Relaxed structures: amorphous Ni84Mo16

A learned potential made each cell by melting and quenching, and DFT then relaxed it at 0 K.

A cell of the glass, with its volume free (16 Mo and 84 Ni atoms), relaxed in r2SCAN:
100
Lattice="10.4641 0 0 0 10.4641 0 0 0 10.4641" pbc="T T T"
Ni 6.19 0.2 0.106
Mo 1.526 1.047 0.051
Ni 9.825 2.71 0.274
Ni 3.222 6.805 0.476
Ni 2.552 9.167 0.527
Ni 5.513 3.281 0.583
Mo 5.768 5.999 0.58
Ni 6.804 8.29 0.66
Mo 0.551 7.462 0.839
Ni 7.622 4.421 0.998
Ni 8.491 6.595 0.961
Ni 10.069 4.885 1.127
Ni 1.555 3.343 1.171
Ni 0.153 9.813 1.198
Mo 8.31 0.373 1.337
Ni 3.771 4.624 1.351
Ni 4.687 8.102 1.68
Ni 3.612 2.196 1.775
Ni 4.335 10.391 1.816
Ni 1.739 5.615 1.984
Ni 0.205 1.619 2.181
Ni 8.502 2.649 2.317
Ni 2.115 0.217 2.387
Ni 6.102 1.749 2.377
Ni 6.391 9.712 2.516
Mo 8.678 8.508 2.612
Ni 2.276 7.974 2.712
Ni 5.898 4.356 2.754
Mo 6.529 6.882 2.941
Ni 10.112 6.49 2.976
Mo 4.025 6.227 3.211
Mo 0.266 3.91 3.311
Ni 8.313 4.898 3.349
Ni 2.843 3.792 3.454
Ni 10.401 10.107 3.531
Ni 8.136 0.483 3.66
Ni 4.377 8.858 3.812
Mo 3.887 1.099 3.989
Ni 1.74 6.068 4.246
Ni 1.565 1.724 4.252
Ni 9.735 1.925 4.394
Ni 7.378 2.812 4.364
Ni 2.163 9.65 4.509
Ni 6.093 0.663 4.646
Ni 5.114 3.134 4.64
Ni 6.645 8.8 4.607
Ni 8.221 6.973 4.755
Mo 0.39 8.022 4.751
Ni 6.65 5.063 5.14
Ni 9.977 5.591 5.218
Ni 8.768 9.287 5.287
Ni 3.749 5.081 5.364
Ni 5.323 7.037 5.389
Ni 1.36 4.202 5.459
Ni 3.008 7.675 5.454
Ni 0.151 0.179 5.829
Ni 3.117 2.749 5.774
Ni 9.111 3.575 5.851
Ni 4.378 9.687 5.946
Ni 8.313 1.147 6.15
Ni 2.463 0.493 6.344
Ni 5.094 1.55 6.554
Ni 0.741 2.39 6.602
Ni 1.375 6.422 6.749
Ni 6.66 9.966 6.668
Ni 9.635 7.447 6.77
Mo 6.963 3.144 6.924
Ni 7.329 7.722 6.871
Ni 1.237 8.834 7.054
Ni 8.263 5.426 7.183
Ni 4.685 3.892 7.288
Ni 3.67 6.321 7.312
Ni 5.956 5.866 7.441
Ni 0.042 4.638 7.549
Ni 5.045 8.146 7.618
Ni 2.406 4.308 7.683
Mo 9.165 9.659 7.703
Ni 0.764 0.675 8.127
Mo 3.119 1.888 8.055
Mo 9.186 2.509 8.173
Ni 5.027 10.447 8.308
Ni 7.366 0.89 8.429
Ni 2.798 9.864 8.612
Ni 5.469 2.279 8.927
Ni 2.318 7.48 8.853
Ni 6.944 9.022 8.873
Mo 10.148 6.73 9.037
Ni 1.004 2.977 9.058
Ni 6.655 4.356 9.145
Ni 7.505 6.73 9.185
Ni 4.216 5.279 9.323
Ni 0.636 9.152 9.377
Ni 8.988 4.597 9.466
Ni 9.503 0.536 9.757
Mo 1.598 5.237 9.859
Ni 4.62 8.656 9.874
Ni 3.306 3.187 9.962
Ni 3.928 0.848 10.227
Ni 8.906 8.703 10.261
Ni 7.551 2.265 10.362

A cell of the glass, with its volume free (16 Mo and 84 Ni atoms), relaxed in r2SCAN:
100
Lattice="10.4554 0 0 0 10.4554 0 0 0 10.4554" pbc="T T T"
Ni 9.296 7.961 0.216
Ni 9.882 5.527 0.455
Ni 9.868 1.393 0.636
Ni 6.141 4.221 0.574
Ni 5.63 1.875 0.838
Ni 3.843 5.263 0.802
Mo 5.684 6.923 0.941
Ni 3.13 7.464 1.141
Ni 4.492 9.322 1.143
Ni 8.347 3.746 1.245
Ni 0.248 3.535 1.388
Ni 7.154 8.862 1.448
Ni 2.236 9.881 1.409
Ni 7.678 0.811 1.479
Ni 2.504 3.41 1.698
Ni 1.668 5.686 1.801
Ni 0.739 8.002 1.76
Ni 3.594 1.337 1.987
Ni 1.104 1.376 2.206
Mo 9.588 9.84 2.21
Ni 4.789 3.549 2.342
Ni 8.734 7.197 2.275
Ni 5.776 0.151 2.541
Ni 9.25 2.088 2.747
Mo 6.781 5.458 2.715
Ni 6.863 2.586 2.82
Ni 10.024 5.307 2.839
Ni 5.279 8.066 3.098
Mo 4.259 5.808 3.279
Ni 2.56 7.724 3.424
Ni 1.181 9.685 3.504
Ni 3.659 9.833 3.535
Ni 7.906 0.305 3.749
Mo 0.75 3.32 3.864
Ni 8.521 3.971 3.884
Ni 3.156 3.577 3.979
Mo 0.206 7.347 4.03
Mo 7.443 8.404 4.025
Ni 2.449 1.263 4.145
Ni 4.851 1.654 4.093
Ni 1.867 5.566 4.194
Ni 10.431 1.044 4.424
Ni 8.429 6.276 4.514
Ni 5.77 3.872 4.631
Ni 5.679 9.927 4.821
Ni 9.616 9.306 4.926
Ni 7.826 2.143 5.092
Ni 4.109 7.992 5.245
Ni 6.108 6.366 5.255
Ni 10.245 5.171 5.435
Ni 3.91 5.222 5.619
Mo 1.577 9.294 5.884
Ni 3.663 0.211 6.011
Ni 3.856 2.798 5.975
Ni 7.77 4.447 6.017
Ni 7.789 10.253 6.05
Ni 10.048 2.884 6.064
Ni 1.783 4.09 6.088
Ni 1.659 1.672 6.228
Ni 2.21 6.8 6.267
Ni 10.32 7.362 6.441
Ni 8.083 7.796 6.383
Mo 5.865 1.443 6.487
Ni 10.046 0.522 6.627
Mo 5.907 8.681 6.893
Mo 5.66 4.098 7.157
Ni 4.71 6.6 7.302
Mo 8.14 2.333 7.504
Ni 3.36 8.605 7.47
Ni 9.367 4.637 7.66
Ni 7.108 6.15 7.719
Ni 1.017 5.588 7.919
Ni 3.262 4.441 7.968
Ni 9.385 9.198 8.016
Ni 3.409 1.962 8.067
Ni 1.059 2.99 8.124
Mo 1.753 0.176 8.163
Ni 1.095 8.172 8.185
Ni 4.762 10.394 8.214
Ni 7.231 0.164 8.267
Ni 9.391 6.76 8.637
Ni 9.939 1.127 8.836
Ni 5.733 2.135 8.891
Ni 7.381 4.127 9
Mo 3.045 6.573 9.112
Mo 7.355 8.188 9.144
Ni 5.268 5.486 9.271
Ni 4.934 8.185 9.339
Ni 9.756 3.444 9.641
Ni 2.702 8.976 9.78
Ni 7.801 2.021 10.001
Ni 1.66 4.497 10.03
Mo 3.896 3.21 10.094
Ni 3.717 0.685 10.17
Ni 1.017 6.974 10.193
Ni 0.471 9.718 10.216
Ni 8.563 10.088 10.161
Ni 1.628 1.916 10.259
Ni 6.109 10.268 10.251
Ni 7.691 6.013 10.4

A cell of the glass, with its volume free (16 Mo and 84 Ni atoms), relaxed in r2SCAN:
100
Lattice="10.4668 0 0 0 10.4668 0 0 0 10.4668" pbc="T T T"
Ni 6.29 7.996 0.079
Ni 3.867 8.824 0.062
Ni 1.945 2.06 0.194
Ni 4.012 3.533 0.324
Ni 5.693 1.535 0.42
Ni 8.223 6.43 0.39
Ni 10.119 8.337 0.402
Mo 5.67 5.654 0.818
Mo 3.267 6.353 0.898
Ni 1.8 4.396 1.001
Ni 9.697 0.22 1.115
Ni 8.135 2.385 1.132
Ni 3.346 0.431 1.171
Ni 9.916 4.798 1.404
Ni 5.568 9.875 1.378
Ni 0.145 2.585 1.637
Ni 1.039 6.624 1.643
Mo 8.077 8.991 1.829
Mo 2.091 8.797 1.861
Ni 7.703 4.646 1.956
Ni 5.769 3.351 2.088
Ni 4.848 7.75 2.076
Ni 9.372 7.04 2.308
Ni 1.302 0.579 2.434
Ni 7.155 0.766 2.47
Mo 2.76 2.675 2.473
Ni 6.979 6.871 2.545
Ni 4.812 1.289 2.674
Ni 3.873 4.824 2.663
Ni 10.121 9.353 3.113
Ni 9.365 1.146 3.237
Ni 1.06 4.764 3.239
Ni 9.266 3.498 3.365
Ni 4.081 9.554 3.438
Ni 2.994 7.135 3.481
Ni 6.419 9.171 3.549
Ni 0.543 7.349 3.929
Ni 0.802 2.338 4
Ni 8.873 5.647 4.026
Ni 7.184 2.59 4.07
Mo 6.471 5.024 4.108
Ni 1.932 9.411 4.213
Ni 4.778 3.061 4.272
Ni 3.009 1.124 4.418
Ni 5.406 7.24 4.376
Ni 8.431 7.982 4.372
Ni 5.637 0.717 4.725
Ni 2.495 3.662 4.847
Ni 4.126 5.347 4.887
Mo 8.03 0.108 5.009
Ni 0.271 0.238 5.237
Ni 9.249 2.239 5.395
Ni 0.084 4.273 5.383
Mo 1.872 6.088 5.379
Ni 3.709 8.402 5.697
Ni 8.12 4.264 5.82
Ni 6.534 8.723 5.853
Ni 9.852 6.559 5.966
Ni 1.174 8.417 6.119
Ni 5.652 4.117 6.308
Ni 1.26 2.364 6.417
Ni 7.326 6.498 6.351
Mo 3.94 2.209 6.463
Mo 9.269 8.913 6.515
Ni 2.523 0.065 6.563
Ni 6.933 1.898 6.556
Mo 4.938 6.504 6.846
Mo 5.098 10.423 6.889
Ni 3.195 4.646 6.951
Ni 9.412 0.89 7.226
Ni 9.548 3.204 7.623
Mo 0.771 5.01 7.634
Ni 2.504 6.973 7.56
Ni 7.465 10.144 7.749
Ni 7.212 3.948 7.979
Ni 8.9 5.687 8.037
Ni 0.115 7.449 8.116
Ni 6.113 8.21 8.112
Ni 3.73 8.872 8.118
Ni 1.405 9.399 8.237
Ni 1.031 1.292 8.417
Ni 5.273 2.208 8.55
Ni 2.798 2.994 8.585
Ni 4.826 4.55 8.674
Mo 7.675 1.811 8.992
Ni 6.693 6.023 8.973
Mo 8.34 7.982 9.009
Mo 3.295 0.655 9.12
Ni 9.731 9.956 9.093
Ni 2.576 5.253 9.3
Ni 4.411 6.887 9.261
Ni 5.529 10.191 9.314
Ni 0.617 3.677 9.574
Ni 9.82 1.795 9.916
Ni 8.737 4.132 9.904
Ni 1.846 7.688 9.868
Ni 0.052 6.001 9.967
Ni 6.454 3.658 10.246
Ni 7.618 10.218 10.327
Ni 1.32 10.174 10.46
